Relaxed structures: Pm-3n W(100) on Pnma Co2Si(100)

2 cells of W(100) on 2 of Co2Si(100), with [01-1] along [001]; the film is strained by +2.7% and −2.0% in the plane and −0.1% along its normal. The learned potential PET-MAD placed the film on the substrate, for up to three pairs of terminations. DFT then relaxed up to 6 Å on each side of the interface, with the rest of the substrate held and the rest of the film rigid, and the same atoms of each slab alone.

The strained slab of Pm-3n W(100) alone (W40), relaxed in r2SCAN+rVV10:
40
Lattice="0 6.9824 0 -7.3186 0 0 0 0 25.6" pbc="T T F"
W -6.076 0.467 7.278
W -2.417 3.959 7.278
W -0.588 2.213 8.324
W -4.247 5.704 8.324
W -3.328 1.335 8.438
W -5.165 3.091 8.438
W -6.987 4.826 8.438
W -1.506 6.582 8.438
W -6.076 0.467 9.662
W -2.417 3.959 9.662
W -1.495 1.339 10.877
W -4.247 2.213 10.932
W -6.998 3.087 10.877
W -5.155 4.83 10.877
W -0.588 5.704 10.932
W -3.339 6.578 10.877
W -6.077 0.467 12.204
W -2.417 3.958 12.204
W -3.342 1.33 13.408
W -0.587 2.213 13.409
W -5.153 3.097 13.408
W -7.002 4.821 13.408
W -4.246 5.704 13.409
W -1.494 6.588 13.408
W -6.075 0.467 14.712
W -2.416 3.959 14.712
W -1.49 1.342 15.879
W -4.246 2.215 15.873
W -7.003 3.084 15.879
W -5.149 4.833 15.879
W -0.586 5.706 15.873
W -3.343 6.575 15.879
W -6.069 0.467 17.356
W -2.41 3.958 17.356
W -3.333 1.326 18.203
W -5.141 3.094 18.203
W -6.992 4.818 18.203
W -1.482 6.586 18.203
W -0.58 2.217 18.319
W -4.24 5.708 18.319

The interface (Co40Si20W40), relaxed in r2SCAN+rVV10:
100
Lattice="0 6.9824 0 -7.3186 0 0 0 0 38.4" pbc="T T F"
Co -6.405 0.477 7.389
Co -2.746 0.477 7.389
Si -6.402 2.716 7.516
Si -2.743 2.716 7.516
Si -4.576 6.288 7.977
Si -0.916 6.288 7.977
Co -4.572 3.939 8.125
Co -0.913 3.939 8.125
Co -4.575 1.61 8.627
Co -0.915 1.61 8.627
Co -6.405 5.402 8.972
Co -2.745 5.402 8.972
Si -6.403 0.704 9.732
Si -2.744 0.704 9.732
Co -6.404 3.042 9.739
Co -2.745 3.042 9.739
Si -4.573 4.23 10.338
Si -0.914 4.23 10.338
Co -4.575 6.541 10.376
Co -0.916 6.541 10.376
Co -4.574 1.945 11.048
Co -0.915 1.945 11.048
Co -6.404 5.035 11.408
Co -2.745 5.035 11.408
Co -6.404 0.446 12.027
Co -2.745 0.446 12.027
Si -6.403 2.755 12.177
Si -2.744 2.755 12.177
Si -4.574 6.244 12.658
Si -0.915 6.244 12.658
Co -4.574 3.944 12.786
Co -0.915 3.944 12.786
Co -4.574 1.516 13.443
Co -0.915 1.517 13.45
Co -6.407 5.444 13.822
Co -2.742 5.451 13.797
Co -6.411 3.023 14.435
Co -2.731 3.017 14.425
Si -6.411 0.749 14.594
Si -2.739 0.738 14.575
Si -4.582 4.222 15.006
Si -0.899 4.2 15.069
Co -4.586 6.535 15.151
Co -0.909 6.518 15.175
Co -0.92 1.995 15.932
Co -4.56 2.054 15.854
Co -2.771 4.901 16.123
Co -6.355 4.91 16.248
Co -6.414 0.448 16.842
Co -2.758 0.456 16.785
Si -6.402 2.66 17.256
Si -2.75 2.69 17.324
Si -4.581 6.09 17.344
Si -0.844 6.28 17.407
Co -0.88 3.926 17.663
Co -4.574 3.817 18.024
Co -4.586 1.298 18.084
Co -2.665 5.449 18.268
Co -1.02 1.428 18.497
Co -6.331 5.425 18.601
W -7.116 3.266 19.843
W -3.602 6.751 19.898
W -6.305 0.607 19.992
W -2.53 3.917 20.016
W -4.468 2.36 20.147
W -0.895 5.849 20.066
W -1.698 1.451 21.038
W -5.323 5 21.008
W -4.439 0.602 22.45
W -6.298 2.338 22.436
W -0.758 4.101 22.425
W -2.627 5.826 22.406
W -7.183 6.722 22.428
W -3.524 3.226 22.487
W -1.707 1.465 23.625
W -5.362 4.963 23.612
W -6.289 0.605 24.926
W -4.439 2.329 24.925
W -7.193 3.215 24.925
W -2.63 4.096 24.926
W -0.78 5.821 24.925
W -3.534 6.706 24.925
W -1.702 1.467 26.162
W -5.361 4.958 26.162
W -4.43 0.597 27.448
W -6.292 2.335 27.45
W -3.532 3.214 27.425
W -0.77 4.088 27.448
W -2.633 5.826 27.45
W -7.191 6.705 27.425
W -1.703 1.468 28.695
W -5.362 4.959 28.695
W -6.265 0.601 29.866
W -4.456 2.34 29.871
W -2.606 4.092 29.866
W -0.797 5.831 29.871
W -7.191 3.219 30.108
W -3.532 6.71 30.108
W -1.702 1.474 31.067
W -5.361 4.965 31.067

The strained slab of Pm-3n W(100) alone (W40), relaxed in r2SCAN+rVV10:
40
Lattice="0 6.9824 0 -7.3186 0 0 0 0 25.6" pbc="T T F"
W -7.216 3.192 7.272
W -3.557 6.683 7.272
W -6.287 0.59 7.371
W -4.491 2.299 7.373
W -2.627 4.081 7.371
W -0.832 5.79 7.373
W -1.726 1.448 8.204
W -5.385 4.939 8.204
W -4.453 0.572 9.713
W -6.319 2.321 9.714
W -3.556 3.192 9.716
W -0.793 4.063 9.713
W -2.66 5.812 9.714
W -7.215 6.684 9.716
W -1.727 1.446 10.884
W -5.386 4.937 10.884
W -6.312 0.583 12.187
W -4.462 2.308 12.186
W -7.216 3.193 12.187
W -2.653 4.074 12.187
W -0.802 5.799 12.186
W -3.556 6.684 12.187
W -1.725 1.445 13.424
W -5.384 4.936 13.424
W -4.452 0.575 14.71
W -6.315 2.313 14.711
W -3.555 3.192 14.687
W -0.793 4.066 14.71
W -2.655 5.804 14.711
W -7.214 6.683 14.687
W -1.726 1.446 15.956
W -5.385 4.937 15.956
W -6.288 0.579 17.128
W -4.479 2.318 17.133
W -2.629 4.07 17.128
W -0.82 5.809 17.133
W -7.214 3.197 17.37
W -3.554 6.688 17.37
W -1.725 1.452 18.329
W -5.384 4.943 18.329

The interface (Co40Si20W40), relaxed in r2SCAN+rVV10:
100
Lattice="0 6.9824 0 -7.3186 0 0 0 0 38.4" pbc="T T F"
Co -6.401 5.004 7.311
Co -2.742 5.004 7.311
Co -6.402 0.459 7.883
Co -2.743 0.459 7.883
Si -6.403 2.738 7.888
Si -2.744 2.738 7.888
Si -4.572 6.22 8.223
Si -0.913 6.22 8.223
Co -4.573 3.953 8.576
Co -0.914 3.953 8.576
Co -4.573 1.607 9.058
Co -0.914 1.607 9.058
Co -6.403 5.461 9.522
Co -2.744 5.461 9.522
Si -6.402 0.756 10.234
Si -2.743 0.756 10.234
Co -6.404 3.062 10.176
Co -2.745 3.062 10.176
Si -4.574 4.227 10.813
Si -0.914 4.227 10.813
Co -4.574 6.537 10.843
Co -0.915 6.537 10.843
Co -4.575 1.944 11.501
Co -0.915 1.944 11.501
Co -6.404 5.034 11.896
Co -2.744 5.034 11.896
Co -6.404 0.453 12.508
Co -2.744 0.453 12.508
Si -6.404 2.753 12.635
Si -2.744 2.753 12.635
Si -4.574 6.244 13.128
Si -0.915 6.244 13.128
Co -0.917 3.946 13.249
Co -4.57 3.953 13.277
Co -0.926 1.516 13.846
Co -4.555 1.532 13.892
Co -6.408 5.447 14.306
Co -2.741 5.466 14.309
Co -6.387 3.048 14.9
Co -2.738 3.047 14.921
Si -6.394 0.736 14.951
Si -2.752 0.751 15.079
Si -0.904 4.256 15.508
Si -4.572 4.246 15.565
Co -4.588 6.544 15.623
Co -0.911 6.544 15.643
Co -0.839 1.986 16.142
Co -4.58 1.987 16.327
Co -2.657 5.026 16.741
Co -6.441 4.986 16.774
Co -6.44 0.499 17.207
Si -2.607 2.765 17.334
Co -2.865 0.398 17.38
Si -6.398 2.782 17.687
Si -4.723 6.161 17.812
Si -0.99 6.231 17.908
Co -4.424 3.872 17.983
Co -0.955 1.552 18.368
Co -0.763 4.119 18.597
Co -4.689 1.375 18.822
W -6.578 6.699 19.802
W -2.849 3.152 19.912
W -5.636 4.083 20.081
W -3.804 5.76 20.094
W -2.041 0.579 20.213
W -0.068 2.298 20.341
W -1.037 4.965 21.068
W -4.707 1.442 21.212
W -0.13 0.558 22.546
W -3.777 4.064 22.49
W -5.628 5.819 22.485
W -1.977 2.331 22.552
W -6.525 3.217 22.59
W -2.878 6.676 22.555
W -1.054 4.941 23.693
W -4.703 1.445 23.754
W -1.978 0.581 25.027
W -0.127 2.305 25.025
W -2.881 3.191 25.026
W -5.637 4.072 25.027
W -3.787 5.797 25.025
W -6.54 6.682 25.026
W -4.709 1.443 26.263
W -1.05 4.934 26.263
W -0.118 0.573 27.549
W -6.539 3.19 27.526
W -3.777 4.064 27.549
W -2.879 6.681 27.526
W -1.98 2.311 27.55
W -5.64 5.802 27.55
W -4.71 1.444 28.795
W -1.05 4.935 28.795
W -1.954 0.577 29.967
W -0.145 2.316 29.972
W -5.613 4.068 29.967
W -3.804 5.807 29.972
W -2.879 3.195 30.209
W -6.538 6.686 30.209
W -4.709 1.45 31.168
W -1.05 4.941 31.168
